Relaxed surfaces of FeCo3 (P-6m2)

Miller indices refer to the conventional cell with roughly a = 2.5 Å, c = 8.1 Å. A slab's termination, or an adsorbate's site, needn't be the most stable one. Unless it was free, the lattice is the bulk crystal's, which may come from another functional.

A (0001) slab (6 Co and 2 Fe atoms, net moment 16 μB), relaxed in r2SCAN with the first 4 atoms held:
8
Lattice="2.4734 0 0 -1.2367 2.142 0 0 0 28.7592" pbc="T T F"
Fe 0 0 11.228
Co 0 1.428 13.373
Co 0 0 15.386
Co 0 1.428 17.399
Co 0 0 7.158
Co 0 1.428 9.085
Fe 0 0 19.525
Co 0 1.428 21.647

A (0001) slab (6 Co and 2 Fe atoms, net moment 16.1 μB), relaxed in r2SCAN with the first 4 atoms held:
8
Lattice="2.4734 0 0 -1.2367 2.142 0 0 0 28.6274" pbc="T T F"
Co 0 0 11.228
Co 0 1.428 13.241
Fe 0 0 15.386
Co 0 1.428 17.531
Fe 0 0 7.098
Co 0 1.428 9.228
Co 0 0 19.57
Co 0 1.428 21.518

A (10-10) slab (15 Co and 5 Fe atoms, net moment 41.1 μB), relaxed in r2SCAN with the first 8 atoms held:
20
Lattice="2.4734 0 0 0 8.3162 0 0 0 23.4222" pbc="T T F"
Co 0 2.145 9.926
Co 0 6.171 9.926
Fe 0 0 11.354
Co 0 4.158 11.354
Co 1.237 2.145 12.068
Co 1.237 6.171 12.068
Fe 1.237 0 13.496
Co 1.237 4.158 13.496
Fe 0 0 7.047
Co 0 4.158 7.182
Co 1.237 2.118 7.76
Co 1.237 6.198 7.76
Fe 1.237 0 9.181
Co 1.237 4.158 9.214
Co 0 2.127 14.205
Co 0 6.19 14.205
Co 0 4.158 15.614
Fe 0 0 15.718
Co 1.237 2.12 16.227
Co 1.237 6.196 16.227

A (10-12) slab (18 Co and 6 Fe atoms, net moment 49.5 μB), relaxed in r2SCAN with the first 8 atoms held:
24
Lattice="2.4734 0 0 0 9.3548 0 0 0 24.0087" pbc="T T F"
Co 1.237 3.197 10.878
Co 0 7.992 10.939
Co 1.237 0.754 11.226
Fe 0 5.431 11.226
Co 0 2.216 12.783
Co 1.237 7.011 12.843
Fe 1.237 4.45 13.13
Co 0 9.127 13.13
Co 0 0.643 7.16
Co 1.237 5.317 7.231
Fe 0 7.629 7.179
Co 1.237 2.86 7.455
Co 0 4.22 9.024
Co 1.237 8.974 9.004
Fe 1.237 6.533 9.227
Co 0 1.78 9.328
Co 1.237 1.206 14.71
Co 0 6.006 14.758
Fe 0 3.441 15.035
Co 1.237 8.157 15.019
Co 0 0.179 16.616
Co 1.237 4.903 16.626
Fe 1.237 2.419 16.929
Co 0 7.137 16.858

A (10-11) slab (15 Co and 5 Fe atoms, net moment 41.3 μB), relaxed in r2SCAN with the first 8 atoms held:
20
Lattice="2.4734 0 0 1.2367 8.5876 0 0 0 23.6309" pbc="T T F"
Fe 1.237 7.519 10.182
Co 2.473 5.264 10.338
Co 2.473 2.958 11.219
Co 1.237 0.83 11.408
Fe 2.473 6.985 12.256
Co 1.237 4.729 12.412
Co 1.237 2.424 13.293
Co 2.473 0.296 13.482
Co 2.473 4.015 7.198
Co 1.237 1.84 7.364
Fe 2.473 8.04 7.982
Co 1.237 5.835 8.274
Co 1.237 3.496 9.157
Co 2.473 1.296 9.337
Fe 1.237 6.428 14.379
Co 2.473 4.224 14.459
Co 2.473 1.94 15.39
Co 2.473 8.341 15.507
Co 1.237 3.85 16.419
Fe 2.473 6.05 16.468
